Relaxed structures: Hg0.3125Zn0.6875Se/MgS0.625Te0.375 on InP(001)

Each layer is strained to the substrate's lattice, and an alloy is one quasirandom cell.

A superlattice of the two layers (Hg9Mg24S17Se24Te7Zn15), relaxed in r2SCAN:
96
Lattice="8.3226 0 0 0 8.3226 0 0 0 35.0752" pbc="T T T"
Hg 0.049 8.296 0.581
Hg 4.109 0.073 0.663
Zn 4.128 4.04 0.727
Hg 0.056 4.171 0.658
Se 6.15 4.245 2.124
Se 6.27 8.219 2.205
Se 2.181 4.126 2.272
Se 2.049 0.014 2.356
Zn 2.098 6.218 3.649
Zn 6.223 6.216 3.6
Zn 2.072 2.087 3.699
Hg 6.272 2.098 3.68
Se 4.186 6.234 5.004
Se 8.297 6.213 4.985
Se 0.12 2.067 5.193
Se 4.054 2.068 5.157
Zn 4.174 4.192 6.412
Zn 8.307 4.199 6.434
Zn 8.303 8.243 6.449
Zn 4.176 8.271 6.429
Se 2.087 4.284 7.723
Se 6.233 4.156 7.801
Se 2.094 8.176 7.754
Se 6.221 8.312 7.839
Hg 2.107 2.08 9.216
Zn 6.218 2.098 9.205
Zn 2.104 6.212 9.212
Zn 6.219 6.215 9.198
Se 0.007 6.229 10.497
Se 8.197 2.067 10.65
Se 4.154 6.11 10.597
Se 4.289 2.193 10.749
Hg 0.038 4.2 12.238
Zn 4.167 4.204 12.185
Hg 0.028 8.251 12.224
Hg 4.16 8.257 12.165
Se 2.23 4.17 13.743
Se 6.121 4.328 13.674
Se 6.237 8.183 13.822
Se 2.11 8.312 13.875
Zn 2.134 2.113 15.158
Hg 6.185 2.141 15.164
Zn 2.113 6.208 15.194
Zn 6.216 6.21 15.253
Se 0.133 2.126 16.574
Se 0.016 6.192 16.553
Se 4.151 6.212 16.629
Se 4.026 2.11 16.72
Mg 0.023 0.014 17.987
Mg 0.026 4.141 18.113
Mg 4.141 8.3 18.118
Mg 4.139 4.185 18.21
S 2.034 0.013 19.407
S 6.288 0.033 19.351
S 2.042 4.15 19.539
S 6.281 4.136 19.479
Mg 6.398 6.295 20.7
Mg 2.063 2.026 20.846
Mg 6.258 2.027 20.824
Mg 1.927 6.293 20.755
S 4.166 1.991 22.181
S 8.314 2.004 22.199
S 8.307 6.335 22.229
Te 4.179 6.361 22.289
Mg 8.315 4.163 23.398
Mg 4.164 3.967 23.584
Mg 8.316 0.028 23.73
Mg 4.162 0.243 23.948
S 2.012 0.085 25.22
S 6.305 0.085 25.225
Te 2.016 4.105 25.236
Te 6.303 4.103 25.246
Mg 2.074 6.438 26.68
Mg 6.241 6.437 26.682
Mg 1.88 1.907 26.889
Mg 6.438 1.904 26.89
Te 4.16 2.038 28.414
S 8.318 2.021 28.458
Te 4.158 6.29 28.458
Te 8.319 6.316 28.47
Mg 8.311 3.978 29.944
Mg 8.312 0.204 30.103
Mg 4.163 4.14 30.155
Mg 4.163 0.03 30.256
S 2.013 4.084 31.381
S 6.301 4.09 31.41
S 2.035 0.096 31.503
S 6.279 0.09 31.529
Mg 1.89 6.221 32.612
Mg 6.412 6.221 32.671
Mg 2.09 2.134 32.914
Mg 6.229 2.133 32.941
S 0.017 6.219 34.134
S 0.011 2.095 34.2
Te 4.124 6.107 34.195
S 4.147 2.227 34.306
